Relaxed surfaces of MoP2S (P-1)

Miller indices refer to the conventional cell with roughly a = 6.1 Å, b = 6.2 Å, c = 7.9 Å, alpha = 78.6°, beta = 90.8°, gamma = 90.0°. A slab's termination, or an adsorbate's site, needn't be the most stable one. Unless it was free, the lattice is the bulk crystal's, which may come from another functional.

A (001) slab (8 Mo, 16 P and 8 S atoms), relaxed in r2SCAN:
32
Lattice="6.1247 0 0 -0.0031 6.2471 0 0 0 28.7711" pbc="T T F"
P 2.703 1.327 7.252
P 2.722 3.36 7.262
S 5.63 5.443 8.828
S 5.673 2.35 8.87
P 2.679 0.861 9.422
P 2.676 3.817 9.432
Mo 4.999 0.77 10.475
Mo 4.98 3.901 10.519
Mo 1.134 5.457 10.614
Mo 1.109 2.334 10.697
P 3.43 2.283 11.739
P 3.423 5.499 11.721
S 0.472 0.743 12.302
S 0.464 3.922 12.311
P 3.963 1.924 13.873
P 3.952 5.854 13.853
P 2.149 2.725 14.898
P 2.157 5.043 14.918
S 5.648 0.728 16.46
S 5.64 3.906 16.469
P 2.682 2.367 17.032
P 2.686 5.397 17.05
Mo 5.003 2.316 18.074
Mo 4.975 5.44 18.157
Mo 1.132 0.749 18.252
Mo 1.113 3.88 18.296
P 3.436 0.833 19.339
P 3.433 3.789 19.349
S 0.438 2.299 19.901
S 0.478 5.453 19.943
P 3.39 1.29 21.509
P 3.408 3.323 21.519

A (103) slab (20 Mo, 40 P and 20 S atoms), relaxed in r2SCAN:
80
Lattice="6.2471 0 0 1.5589 19.8924 0 0 0 28.38" pbc="T T F"
P 2.871 19.077 7.445
P 4.906 19.061 7.452
S 5.431 2.836 7.729
S 2.354 2.847 7.753
Mo 0.761 3.893 9.125
Mo 3.902 3.966 9.166
P 2.408 19.877 9.459
P 5.375 19.882 9.455
P 2.259 5.806 9.622
P 5.52 5.806 9.623
P 4.916 13.347 9.828
P 2.882 13.364 9.808
Mo 2.336 1.907 10.034
Mo 5.447 1.852 9.978
S 6.997 16.909 10.039
S 3.902 16.892 10.089
S 0.745 3.066 11.33
S 3.914 3.086 11.331
Mo 2.321 18.135 11.313
Mo 5.455 18.167 11.346
P 1.936 6.127 11.78
P 5.851 6.131 11.779
P 2.414 14.218 11.8
P 5.368 14.221 11.816
P 2.281 0.169 11.878
P 5.493 0.165 11.869
P 2.728 8.213 11.965
P 5.054 8.214 11.989
Mo 7.009 16.097 12.311
S 3.903 11.26 12.425
S 6.99 11.278 12.391
Mo 3.885 16.155 12.376
S 2.296 17.362 13.611
S 5.474 17.369 13.615
Mo 2.323 12.485 13.665
Mo 5.447 12.517 13.71
P 5.851 0.512 14.04
P 1.921 0.512 14.053
P 2.375 8.573 14.138
P 5.4 8.578 14.158
P 3.83 14.414 14.242
P 7.052 14.408 14.222
P 2.725 2.582 14.327
P 5.043 2.582 14.34
Mo 3.882 10.502 14.715
Mo 7.005 10.469 14.67
S 0.731 5.617 14.765
S 3.909 5.624 14.769
Mo 2.32 6.832 16.004
S 2.302 11.726 15.955
S 5.462 11.708 15.989
Mo 5.443 6.89 16.069
P 3.477 14.774 16.415
P 7.398 14.772 16.391
P 2.365 2.925 16.502
P 5.4 2.929 16.511
P 0.837 8.765 16.564
P 3.792 8.769 16.58
P 4.269 16.859 16.6
P 6.601 16.855 16.601
S 0.732 0.008 17.049
Mo 0.751 4.82 17.034
S 3.902 0.028 17.05
Mo 3.884 4.851 17.067
Mo 2.31 1.187 18.346
S 2.303 6.095 18.291
S 5.456 6.078 18.341
Mo 5.446 1.242 18.402
P 1.29 9.639 18.552
P 3.324 9.623 18.572
P 3.947 17.18 18.758
P 6.932 17.18 18.758
P 0.831 3.105 18.925
P 3.797 3.109 18.921
Mo 2.304 19.021 19.214
Mo 5.444 19.093 19.255
S 2.292 0.247 20.627
S 5.462 0.258 20.651
P 1.3 3.926 20.928
P 3.334 3.909 20.935

A (101) slab (12 Mo, 24 P and 12 S atoms), relaxed in r2SCAN:
48
Lattice="6.2471 0 0 1.5528 9.7737 0 0 0 27.0329" pbc="T T F"
S 2.349 1.216 7.226
S 5.429 1.199 7.227
P 2.259 4.703 7.446
P 5.515 4.703 7.447
Mo 0.761 2.793 7.942
Mo 3.893 2.872 7.943
P 2.718 7.958 8.344
P 5.047 7.957 8.348
P 1.93 6.031 9.175
P 5.842 6.029 9.174
Mo 5.445 1.422 9.67
Mo 2.332 1.468 9.687
P 2.368 9.285 10.1
P 5.397 9.287 10.095
S 0.75 3.121 10.275
S 3.903 3.138 10.266
P 2.279 0.831 12.139
P 5.489 0.825 12.137
S 3.892 6.974 12.071
S 6.989 6.963 12.077
Mo 2.317 8.649 12.576
Mo 5.44 8.692 12.587
P 2.722 4.114 13.146
P 5.04 4.119 13.154
P 1.919 2.165 13.887
P 5.848 2.161 13.879
Mo 7 7.362 14.446
Mo 3.876 7.404 14.457
P 2.362 5.449 14.894
P 5.398 5.455 14.896
S 2.301 9.079 14.962
S 5.451 9.09 14.956
S 0.738 3.142 16.767
S 3.89 3.159 16.758
P 3.825 6.769 16.933
P 7.043 6.766 16.938
Mo 2.308 4.812 17.346
Mo 5.443 4.858 17.362
P 2.711 0.249 17.858
P 5.045 0.251 17.859
P 3.475 8.095 18.689
P 7.394 8.096 18.685
Mo 0.748 3.408 19.09
Mo 3.879 3.487 19.091
P 2.382 1.577 19.586
P 5.373 1.577 19.586
S 2.292 5.064 19.807
S 5.458 5.081 19.806
